Relaxed structures from a DFT study of interstitial H near the interface of monoclinic HfO2(001) on amorphous SiO2

They can include metastable forms and reference structures, such as a clean host or a free molecule. Learned potentials proposed many of the starting structures, and made any amorphous part.

A periodic cell (HHf50O178Si39, charge -1), relaxed in r2SCAN:
268
Lattice="11.4649 0 0 0.1224 11.5557 0 0 0 26.6217" pbc="T T T"
O 10.491 1.844 0.103
O 0.529 4.093 0.054
O 2.876 8.658 0.101
O 7.929 8.849 0.115
O 3.447 11.332 0.089
O 1.167 6.743 0.207
O 6.141 4.179 0.296
O 2.769 2.308 0.508
O 9.638 5.306 0.533
O 0.579 9.321 0.522
O 7.447 0.257 0.626
Hf 5.67 11.417 0.698
O 5.447 7.023 0.763
Hf 3.537 6.793 0.965
Hf 9.985 9.03 0.986
Hf 0.773 2.244 1.23
Hf 7.746 4.505 1.241
Hf 9.116 0.801 1.41
Hf 4.72 3.207 1.391
Hf 0.127 5.596 1.593
Hf 2.401 10.112 1.562
O 3.599 4.907 1.746
Hf 6.813 8.001 1.688
O 1.186 0.328 1.776
O 8.298 2.698 1.795
O 5.841 9.739 1.886
O 10.622 7.366 2
O 5.465 1.455 2.356
O 10.124 10.7 2.4
O 0.906 3.783 2.546
O 7.74 6.177 2.461
O 3.283 8.365 2.572
O 10.805 1.758 2.741
O 8.606 8.682 2.725
O 6.284 4.032 2.816
O 1.674 6.286 2.82
O 3.853 10.981 2.778
O 3.54 2.869 3.232
O 10.329 5.134 3.237
O 8.141 0.576 3.292
O 1.244 9.753 3.279
O 5.884 7.597 3.503
Hf 0.205 0.018 3.667
Hf 7.135 2.31 3.693
Hf 2.61 4.632 3.71
Hf 9.487 6.986 3.721
Hf 4.827 9.366 3.76
Hf 3.963 1.068 4.039
Hf 1.767 7.946 4.144
Hf 8.658 10.315 4.111
Hf 10.852 3.366 4.165
Hf 6.31 5.699 4.181
O 1.928 0.801 4.409
O 6.644 10.054 4.447
O 8.845 3.068 4.485
O 4.312 5.407 4.469
O 11.22 7.575 4.562
O 5.858 1.33 5.027
O 1.306 3.652 5.102
O 8.216 5.944 5.113
O 10.545 10.568 5.052
O 3.643 8.266 5.164
O 11.143 1.485 5.341
O 6.59 3.795 5.377
O 2.058 6.095 5.415
O 8.942 8.401 5.373
O 4.362 10.742 5.35
O 3.585 2.054 5.907
O 1.354 8.983 5.928
O 8.273 11.289 5.94
O 10.489 4.387 5.964
O 5.949 6.59 6.055
Hf 1.58 1.746 6.305
Hf 6.266 10.969 6.309
Hf 8.467 4.066 6.353
Hf 3.918 6.367 6.391
Hf 10.841 8.629 6.358
Hf 9.897 0.427 6.727
Hf 5.309 2.761 6.723
Hf 0.765 5.075 6.801
Hf 7.693 7.354 6.8
Hf 3.094 9.67 6.765
O 2.124 11.458 7.049
O 8.932 2.231 7.087
O 4.352 4.541 7.135
O 6.688 9.122 7.08
O 11.313 6.871 7.228
O 6.195 1.057 7.641
O 1.644 3.358 7.714
O 10.877 10.277 7.662
O 8.569 5.656 7.763
O 3.991 7.963 7.768
O 4.771 10.529 7.936
O 0.086 1.298 7.957
O 7.001 3.639 7.984
O 2.438 5.924 8.046
O 9.341 8.198 8.034
O 8.839 0.104 8.533
O 4.269 2.442 8.542
O 1.999 9.314 8.524
O 11.159 4.731 8.614
O 6.656 7.042 8.68
Hf 7.9 1.892 8.902
Hf 5.654 8.813 8.947
Hf 1.065 11.13 8.912
Hf 3.311 4.216 8.991
Hf 10.222 6.526 9.089
Hf 4.695 0.616 9.304
Hf 0.145 2.916 9.395
Hf 7.096 5.215 9.448
Hf 9.386 9.839 9.378
Hf 2.483 7.563 9.473
O 2.689 0.261 9.672
O 7.385 9.552 9.686
O 9.614 2.531 9.785
O 5.077 4.894 9.864
O 0.523 7.106 9.93
O 6.59 0.86 10.218
O 11.267 10.129 10.246
O 2.029 3.175 10.313
O 8.941 5.454 10.4
O 4.429 7.733 10.393
O 7.319 3.322 10.532
O 5.124 10.233 10.513
O 0.43 1 10.578
O 2.813 5.611 10.652
O 9.692 7.951 10.733
O 4.312 1.599 11.089
O 2.113 8.823 11.127
O 8.965 10.925 11.136
O 11.251 3.926 11.234
Hf 2.304 1.2 11.543
O 6.695 6.095 11.525
Hf 9.181 3.588 11.623
Hf 4.699 5.903 11.649
Hf 7.041 10.443 11.594
Hf 0.117 8.255 11.741
Hf 6.169 2.194 11.823
Hf 3.863 9.456 11.917
Hf 10.722 11.516 11.914
Hf 1.541 4.583 12.046
Hf 8.415 7.009 12.348
O 7.493 8.724 12.333
O 3.013 11.126 12.36
O 9.735 1.806 12.546
O 5.016 3.828 12.532
O 1.459 6.889 12.631
O 7.123 0.621 12.788
O 11.036 9.802 12.788
O 2.529 2.876 12.854
O 7.696 2.891 13.027
O 4.028 7.687 13
O 9.298 4.949 13.084
O 5.446 10.443 13.099
O 0.699 0.64 13.193
O 10.474 7.049 13.163
O 3.284 5.379 13.285
Si 8.428 1.41 13.598
O 4.737 1.54 13.638
Si 3.99 3.05 13.557
Si 2.737 6.874 13.614
O 0.443 4.755 13.659
H 9.106 0.051 13.793
Si 10.553 5.56 13.928
Si 5.083 0.003 14.254
O 8.072 6.935 14.346
O 1.688 9.807 14.297
Si 0.932 11.28 14.508
O 3.855 3.495 15.063
O 2.389 7.392 15.113
O 8.243 1.759 15.247
O 4.059 10.913 15.171
O 10.966 11.002 15.237
O 6.225 0.252 15.352
O 10.372 5.354 15.532
O 9.028 9.104 15.513
Si 1.666 8.777 15.563
O 1.697 0.453 15.68
Si 8.253 7.678 15.742
O 0.114 8.555 15.934
Si 10.424 9.706 16.034
Si 6.959 1.428 16.177
Si 2.991 11.1 16.345
O 6 2.745 16.409
O 6.8 7.899 16.401
Si 4.61 3.58 16.472
O 2.437 9.607 16.742
O 4.768 5.166 16.751
O 9.042 6.91 16.974
Si 10.244 5.837 17.063
O 3.549 2.982 17.529
O 0.166 6.517 17.548
O 3.474 0.315 17.623
O 4.595 7.722 17.636
O 10.251 10.138 17.568
O 7.229 0.817 17.668
Si 6.101 8.345 17.766
Si 4.218 6.161 17.907
O 6.313 9.934 17.859
O 2.641 6.016 18.142
O 9.995 4.687 18.229
Si 3.096 1.703 18.381
O 1.51 1.707 18.673
Si 7.034 11.131 18.679
Si 1.202 6.357 18.765
Si 10.054 10.559 19.093
O 5.007 5.673 19.234
O 6.668 7.724 19.175
O 10.753 0.36 19.387
O 8.458 10.72 19.366
O 1.279 7.717 19.618
O 3.953 1.779 19.736
Si 10.71 4.373 19.682
O 0.663 5.162 19.716
Si 0.386 1.457 19.814
O 5.946 11.44 19.837
O 11.011 2.82 19.973
Si 6.159 6.457 20.04
O 10.714 9.409 20.036
O 7.403 5.483 20.324
Si 0.716 8.911 20.52
O 1.821 10.109 20.456
Si 4.817 0.809 20.685
O 9.808 4.857 20.944
O 1.177 0.992 21.176
O 5.835 1.719 21.539
O 5.469 6.839 21.471
O 3.804 11.543 21.546
Si 8.338 5.028 21.56
Si 2.197 11.236 21.574
O 5.216 4.208 21.975
O 0.587 8.454 22.074
O 7.745 3.612 22.15
Si 6.243 3.019 22.38
Si 5.032 5.715 22.554
O 8.305 6.202 22.704
O 1.714 10.619 23.019
O 3.542 5.85 23.103
Si 0.754 9.337 23.417
O 6.001 5.835 23.846
O 6.061 2.51 23.916
O 10.775 9.815 23.944
Si 7.39 6.612 23.999
O 10.124 0.704 24.328
O 7.103 8.174 24.262
O 11.243 2.988 24.416
O 1.698 4.708 24.359
O 8.277 10.413 24.497
O 3.529 1.446 24.587
Si 3.211 5.2 24.562
O 1.341 8.419 24.609
O 10.694 5.502 24.76
Si 9.806 10.766 24.802
Si 4.803 2.451 24.909
O 4.126 3.908 24.932
Si 0.327 4.368 25.068
Si 11.091 1.613 25.206
O 8.133 6.03 25.323
Si 7.264 9.424 25.303
O 1.124 1.06 25.659
O 3.446 6.248 25.71
O 5.934 10.215 25.717
Si 9.678 6.223 25.786
Si 2.755 1.101 25.976
O 10.13 7.734 26.003
Si 1.377 8.23 26.207
O 5.211 1.845 26.374
O 9.973 10.77 26.418

A periodic cell (HHf50O178Si39, charge -1), relaxed in r2SCAN:
268
Lattice="11.4649 0 0 0.1224 11.5557 0 0 0 26.6217" pbc="T T T"
O 0.512 4.073 0.048
O 10.476 1.827 0.098
O 2.863 8.638 0.085
O 7.921 8.828 0.107
O 3.433 11.313 0.083
O 1.159 6.724 0.198
O 6.144 4.157 0.294
O 2.763 2.288 0.51
O 9.626 5.291 0.52
O 0.571 9.304 0.509
O 7.434 0.241 0.626
Hf 5.658 11.395 0.697
O 5.443 7.006 0.754
Hf 3.531 6.775 0.947
Hf 9.979 9.009 0.974
Hf 0.764 2.227 1.217
Hf 7.748 4.484 1.238
Hf 9.11 0.776 1.4
Hf 4.719 3.187 1.384
Hf 2.397 10.092 1.548
Hf 0.123 5.578 1.58
O 3.601 4.892 1.738
Hf 6.814 7.976 1.678
O 1.179 0.306 1.765
O 8.299 2.679 1.797
O 5.851 9.718 1.888
O 10.622 7.348 1.994
O 5.467 1.441 2.359
O 10.124 10.681 2.396
O 0.908 3.767 2.536
O 7.742 6.158 2.459
O 3.287 8.35 2.562
O 10.806 1.743 2.733
O 8.607 8.663 2.718
O 6.288 4.015 2.816
O 1.675 6.27 2.809
O 3.86 10.964 2.762
O 3.546 2.854 3.226
O 10.327 5.115 3.228
O 8.141 0.556 3.287
O 1.247 9.734 3.27
O 5.888 7.577 3.498
Hf 0.211 0.003 3.653
Hf 7.144 2.295 3.687
Hf 2.619 4.618 3.695
Hf 9.493 6.97 3.712
Hf 4.837 9.349 3.748
Hf 3.976 1.052 4.026
Hf 1.776 7.929 4.131
Hf 8.668 10.296 4.099
Hf 10.861 3.351 4.154
Hf 6.318 5.682 4.176
O 1.938 0.787 4.393
O 6.655 10.03 4.448
O 8.856 3.045 4.49
O 4.321 5.39 4.465
O 11.23 7.557 4.554
O 5.87 1.312 5.026
O 10.553 10.55 5.04
O 1.316 3.636 5.089
O 8.226 5.927 5.111
O 3.655 8.246 5.157
O 11.153 1.468 5.326
O 4.376 10.725 5.342
O 6.605 3.78 5.376
O 2.068 6.08 5.407
O 8.953 8.385 5.366
O 3.6 2.042 5.895
O 1.37 8.967 5.918
O 8.285 11.282 5.93
O 10.505 4.376 5.958
O 5.962 6.579 6.053
Hf 1.596 1.735 6.282
Hf 8.483 4.054 6.348
Hf 10.855 8.618 6.343
Hf 6.283 10.951 6.301
Hf 3.931 6.355 6.384
Hf 9.911 0.414 6.712
Hf 5.324 2.744 6.713
Hf 3.117 9.647 6.75
Hf 0.783 5.064 6.788
Hf 7.707 7.341 6.794
O 2.149 11.442 7.025
O 8.963 2.226 7.102
O 4.374 4.529 7.127
O 6.714 9.111 7.087
O 11.328 6.858 7.224
O 6.22 1.042 7.643
O 10.894 10.27 7.638
O 1.663 3.35 7.694
O 8.59 5.646 7.764
O 4.019 7.95 7.769
O 0.112 1.289 7.932
O 4.792 10.512 7.935
O 7.022 3.625 7.984
O 2.46 5.917 8.038
O 9.36 8.189 8.024
O 8.852 0.088 8.523
O 4.289 2.428 8.527
O 2.023 9.298 8.507
O 11.18 4.72 8.617
O 6.684 7.033 8.684
Hf 7.921 1.877 8.903
Hf 1.105 11.116 8.872
Hf 3.34 4.212 8.977
Hf 5.68 8.803 8.959
Hf 10.25 6.521 9.076
Hf 4.722 0.599 9.287
Hf 0.179 2.9 9.363
Hf 7.118 5.202 9.445
Hf 9.397 9.826 9.362
Hf 2.526 7.563 9.479
O 2.724 0.246 9.655
O 7.404 9.551 9.699
O 9.651 2.474 9.815
O 5.108 4.879 9.863
O 0.555 7.108 9.919
O 6.606 0.844 10.233
O 11.294 10.121 10.197
O 2.045 3.177 10.279
O 8.985 5.397 10.393
O 4.466 7.723 10.399
O 0.477 0.995 10.524
O 7.351 3.294 10.525
O 5.152 10.231 10.533
O 2.848 5.604 10.638
O 9.715 7.93 10.714
O 4.334 1.621 11.057
O 2.163 8.845 11.123
O 9 10.922 11.131
O 11.279 3.865 11.245
Hf 2.336 1.206 11.519
O 6.733 6.092 11.514
Hf 9.234 3.609 11.589
Hf 4.726 5.904 11.649
Hf 7.075 10.466 11.61
Hf 0.147 8.253 11.717
Hf 6.149 2.195 11.811
Hf 10.786 11.523 11.817
Hf 1.577 4.583 12.036
Hf 3.904 9.489 11.961
O 7.523 8.737 12.333
Hf 8.432 7.018 12.364
O 3.055 11.155 12.362
O 5.02 3.851 12.521
O 1.486 6.888 12.581
O 9.673 1.67 12.658
O 11.03 9.827 12.716
O 7.258 0.672 12.799
O 2.56 2.878 12.801
O 7.653 3.056 13.028
O 4.041 7.704 13.021
O 0.725 0.644 13.126
O 9.373 4.94 13.074
O 5.534 10.549 13.133
O 10.503 7.071 13.158
O 3.298 5.392 13.268
O 4.824 1.595 13.606
Si 8.319 1.674 13.604
Si 4.002 3.06 13.562
Si 2.74 6.883 13.603
O 0.49 4.779 13.651
Si 10.602 5.585 13.933
O 1.665 9.803 14.244
O 8.081 6.933 14.334
Si 5.231 0.097 14.357
Si 0.909 11.281 14.451
O 3.69 3.461 15.05
O 2.322 7.388 15.084
O 10.88 11.028 15.072
O 8.428 1.563 15.166
O 4.111 11.013 15.157
O 6.343 0.43 15.422
O 10.42 5.41 15.533
Si 1.647 8.797 15.537
O 9.002 9.112 15.5
O 1.656 0.414 15.649
Si 8.224 7.688 15.738
O 0.097 8.651 15.95
Si 10.379 9.782 15.994
O 5.84 2.729 16.319
Si 3.006 11.115 16.306
Si 7.156 1.653 16.408
O 6.755 7.895 16.359
Si 4.49 3.542 16.453
O 4.64 5.142 16.689
O 2.49 9.601 16.672
O 9.002 6.911 16.96
H 8.033 2.648 17.087
Si 10.227 5.867 17.071
O 3.438 2.976 17.549
O 10.211 10.309 17.497
O 3.426 0.303 17.615
O 0.109 6.598 17.595
O 4.541 7.652 17.616
Si 6.045 8.265 17.749
O 7.009 0.724 17.801
Si 4.144 6.1 17.884
O 6.192 9.839 17.922
O 2.57 5.983 18.132
O 9.984 4.704 18.214
Si 3.052 1.672 18.398
O 1.469 1.628 18.721
Si 6.923 11.027 18.748
Si 1.163 6.373 18.787
O 6.65 7.586 19.112
Si 9.986 10.553 19.066
O 4.943 5.579 19.196
O 8.391 10.592 19.364
O 10.656 0.347 19.475
O 3.952 1.714 19.728
Si 10.676 4.372 19.67
O 0.615 5.181 19.733
O 1.321 7.719 19.651
Si 0.32 1.435 19.847
O 10.702 9.355 19.91
O 10.98 2.822 19.954
Si 6.108 6.35 19.994
O 5.872 11.267 19.973
O 7.34 5.372 20.311
Si 0.684 8.918 20.495
O 1.762 10.14 20.473
Si 4.777 0.747 20.717
O 9.769 4.841 20.934
O 1.095 1.003 21.233
O 5.428 6.772 21.423
O 5.813 1.672 21.541
Si 8.298 4.979 21.546
O 3.607 0.009 21.611
Si 2.129 11.253 21.609
O 5.198 4.159 21.993
O 0.506 8.472 22.053
O 7.732 3.565 22.168
Si 6.229 2.968 22.377
Si 5.009 5.676 22.536
O 8.262 6.175 22.672
O 1.649 10.612 23.047
O 3.52 5.809 23.092
Si 0.701 9.319 23.412
O 5.969 5.837 23.833
O 6.054 2.465 23.92
Si 7.369 6.595 23.974
O 10.724 9.775 23.966
O 10.112 0.682 24.325
O 7.099 8.16 24.25
O 11.218 2.972 24.411
O 1.694 4.666 24.364
O 8.24 10.419 24.508
O 3.516 1.427 24.587
Si 3.206 5.168 24.555
O 1.308 8.39 24.591
O 10.692 5.49 24.75
Si 9.774 10.754 24.805
Si 4.795 2.424 24.906
O 4.127 3.884 24.943
Si 0.314 4.346 25.059
Si 11.075 1.596 25.199
O 8.124 6.013 25.294
Si 7.245 9.403 25.298
O 1.11 1.056 25.663
O 3.436 6.224 25.699
O 5.911 10.182 25.728
Si 9.665 6.204 25.768
Si 2.744 1.084 25.974
O 10.12 7.713 26.001
Si 1.362 8.209 26.189
O 5.2 1.82 26.377
O 9.95 10.759 26.423

A periodic cell (HHf50O178Si39, charge -1), relaxed in r2SCAN:
268
Lattice="11.4649 0 0 0.1224 11.5557 0 0 0 26.6217" pbc="T T T"
O 0.544 4.086 0.043
O 10.492 1.842 0.097
O 2.869 8.65 0.077
O 7.936 8.847 0.117
O 3.45 11.325 0.085
O 1.165 6.74 0.19
O 6.144 4.17 0.297
O 2.777 2.299 0.511
O 9.651 5.288 0.537
O 0.579 9.317 0.503
O 7.442 0.258 0.622
Hf 5.668 11.406 0.698
O 5.447 7.022 0.757
Hf 3.535 6.786 0.949
Hf 9.991 9.019 0.978
Hf 0.778 2.235 1.219
Hf 7.754 4.493 1.236
Hf 9.119 0.787 1.399
Hf 4.725 3.197 1.386
Hf 2.404 10.1 1.545
Hf 0.137 5.587 1.581
O 3.608 4.901 1.742
Hf 6.822 7.987 1.68
O 1.19 0.316 1.769
O 8.306 2.689 1.798
O 5.862 9.731 1.893
O 10.634 7.357 1.998
O 5.473 1.448 2.359
O 10.131 10.691 2.397
O 0.917 3.775 2.538
O 7.751 6.165 2.457
O 3.293 8.36 2.558
O 10.814 1.749 2.735
O 8.617 8.669 2.723
O 6.298 4.022 2.819
O 1.687 6.279 2.809
O 3.864 10.971 2.765
O 3.551 2.859 3.233
O 10.34 5.121 3.234
O 8.144 0.561 3.283
O 1.252 9.739 3.269
O 5.894 7.582 3.499
Hf 0.214 0.007 3.656
Hf 7.147 2.298 3.689
Hf 2.622 4.623 3.699
Hf 9.5 6.973 3.714
Hf 4.84 9.354 3.749
Hf 3.978 1.056 4.031
Hf 1.779 7.935 4.131
Hf 8.671 10.303 4.101
Hf 10.865 3.355 4.158
Hf 6.324 5.688 4.177
O 1.942 0.79 4.399
O 8.86 3.042 4.496
O 4.327 5.392 4.468
O 6.658 10.033 4.452
O 11.234 7.559 4.557
O 5.873 1.315 5.031
O 10.555 10.552 5.042
O 1.319 3.635 5.096
O 8.23 5.927 5.112
O 3.655 8.248 5.154
O 11.156 1.468 5.334
O 4.377 10.727 5.343
O 6.607 3.779 5.384
O 2.07 6.077 5.408
O 8.957 8.385 5.37
O 3.603 2.037 5.906
O 1.37 8.966 5.92
O 8.286 11.291 5.929
O 10.505 4.373 5.962
O 5.964 6.58 6.056
Hf 1.597 1.731 6.292
Hf 10.857 8.612 6.348
Hf 6.284 10.954 6.303
Hf 8.485 4.049 6.355
Hf 3.933 6.349 6.382
Hf 9.912 0.41 6.717
Hf 5.327 2.742 6.724
Hf 0.783 5.055 6.795
Hf 7.711 7.339 6.795
Hf 3.114 9.648 6.751
O 2.143 11.439 7.032
O 8.972 2.227 7.122
O 4.372 4.523 7.132
O 6.716 9.112 7.088
O 11.324 6.848 7.226
O 10.892 10.267 7.639
O 6.219 1.038 7.656
O 1.665 3.341 7.707
O 8.588 5.643 7.764
O 4.015 7.946 7.762
O 0.107 1.283 7.947
O 4.787 10.512 7.931
O 7.026 3.618 7.996
O 2.456 5.907 8.036
O 9.36 8.186 8.026
O 8.844 0.077 8.524
O 4.293 2.425 8.545
O 2.02 9.294 8.509
O 11.171 4.699 8.621
O 6.688 7.029 8.687
Hf 7.921 1.864 8.912
Hf 5.681 8.8 8.95
Hf 1.093 11.109 8.887
Hf 3.332 4.201 8.985
Hf 10.238 6.507 9.079
Hf 4.707 0.589 9.299
Hf 0.172 2.884 9.384
Hf 9.399 9.819 9.371
Hf 7.116 5.197 9.451
Hf 2.512 7.547 9.463
O 2.709 0.251 9.664
O 7.402 9.547 9.706
O 9.645 2.437 9.857
O 5.107 4.882 9.854
O 0.546 7.083 9.91
O 11.279 10.123 10.198
O 6.605 0.827 10.254
O 2.038 3.165 10.303
O 8.987 5.356 10.389
O 4.456 7.72 10.383
O 7.341 3.277 10.542
O 5.145 10.222 10.511
O 0.459 0.981 10.551
O 2.846 5.591 10.637
O 9.703 7.914 10.711
O 4.328 1.595 11.082
O 2.139 8.811 11.111
O 8.987 10.935 11.147
O 11.265 3.852 11.263
O 6.733 6.08 11.525
Hf 2.308 1.187 11.551
Hf 9.223 3.601 11.604
Hf 4.725 5.9 11.643
Hf 7.073 10.453 11.607
Hf 0.134 8.214 11.718
Hf 6.145 2.171 11.811
Hf 3.884 9.444 11.912
Hf 10.772 11.508 11.873
Hf 1.567 4.58 12.048
O 7.492 8.73 12.33
O 3.046 11.116 12.338
Hf 8.421 7.021 12.414
O 5.02 3.833 12.486
O 1.49 6.847 12.576
O 11.036 9.791 12.69
O 9.65 1.658 12.799
O 2.552 2.872 12.846
O 7.234 0.649 12.89
O 4.044 7.672 12.986
O 0.737 0.647 13.13
O 7.613 3.051 13.06
O 9.347 4.912 13.094
O 10.504 7.021 13.131
O 5.479 10.499 13.088
O 3.305 5.369 13.277
Si 4.009 3.078 13.546
O 4.798 1.577 13.618
Si 2.743 6.868 13.603
Si 8.267 1.69 13.673
O 0.48 4.753 13.664
Si 10.588 5.555 13.942
Si 5.061 0.025 14.263
O 1.599 9.842 14.295
O 8.126 6.978 14.366
Si 0.83 11.315 14.498
O 10.763 11.103 14.99
O 3.883 3.508 15.05
O 2.349 7.408 15.064
O 3.97 11.001 15.103
O 8.207 1.692 15.296
O 6.175 0.232 15.401
O 9.182 9.16 15.409
O 10.372 5.338 15.529
Si 1.588 8.781 15.551
O 1.603 0.464 15.673
Si 8.375 7.816 15.736
O 11.518 8.525 15.905
Si 10.516 9.899 16.201
Si 6.898 1.38 16.263
Si 2.911 11.1 16.311
O 5.983 2.729 16.429
O 6.899 8.01 16.385
Si 4.592 3.574 16.487
O 2.492 9.566 16.674
O 4.772 5.151 16.769
O 9.107 6.975 16.963
H 0.194 10.505 17.022
Si 10.268 5.874 17.052
O 3.499 2.973 17.5
O 0.241 6.463 17.5
O 3.409 0.317 17.586
O 4.678 7.706 17.611
O 9.543 10.14 17.564
O 7.176 0.819 17.752
Si 6.174 8.357 17.761
Si 4.26 6.17 17.924
O 6.306 9.944 17.94
O 9.969 4.744 18.228
O 2.689 6.047 18.198
Si 3.014 1.696 18.349
O 1.428 1.706 18.615
Si 1.216 6.338 18.764
Si 6.973 11.141 18.792
Si 9.859 10.572 19.072
O 5.053 5.672 19.243
O 6.737 7.706 19.162
O 10.658 0.34 19.262
O 1.208 7.695 19.623
O 8.336 10.838 19.634
Si 0.278 1.429 19.725
O 3.84 1.8 19.724
Si 10.693 4.374 19.659
O 0.67 5.123 19.693
O 10.919 2.801 19.897
O 10.639 9.409 19.922
O 5.793 11.448 19.857
Si 6.205 6.463 20.04
O 7.43 5.474 20.34
O 1.745 10.099 20.433
Si 0.619 8.918 20.466
Si 4.693 0.842 20.693
O 9.829 4.845 20.959
O 1.04 0.973 21.111
O 5.73 1.742 21.539
O 5.507 6.859 21.47
Si 2.081 11.245 21.54
O 3.555 0.035 21.559
Si 8.355 4.999 21.569
O 5.228 4.236 21.978
O 0.465 8.478 22.034
O 7.741 3.577 22.133
Si 6.225 3.019 22.367
Si 5.046 5.742 22.548
O 8.318 6.157 22.733
O 1.606 10.633 22.994
O 3.55 5.867 23.092
Si 0.679 9.33 23.388
O 6.064 2.51 23.91
O 5.992 5.857 23.86
Si 7.399 6.599 24.01
O 10.71 9.781 23.967
O 10.13 0.697 24.327
O 1.7 4.716 24.341
O 7.141 8.169 24.264
O 11.257 2.979 24.407
Si 3.217 5.2 24.541
O 8.24 10.451 24.52
O 3.531 1.441 24.584
O 1.31 8.42 24.576
O 10.69 5.487 24.758
Si 9.778 10.773 24.808
Si 4.805 2.448 24.899
O 4.123 3.903 24.92
Si 0.335 4.362 25.056
Si 11.097 1.608 25.2
O 8.126 6.015 25.347
Si 7.26 9.419 25.307
O 1.128 1.06 25.667
O 3.448 6.238 25.701
O 5.918 10.183 25.734
Si 9.679 6.204 25.789
Si 2.762 1.096 25.973
O 10.129 7.716 26.008
Si 1.369 8.226 26.175
O 5.211 1.84 26.369
O 9.959 10.774 26.427
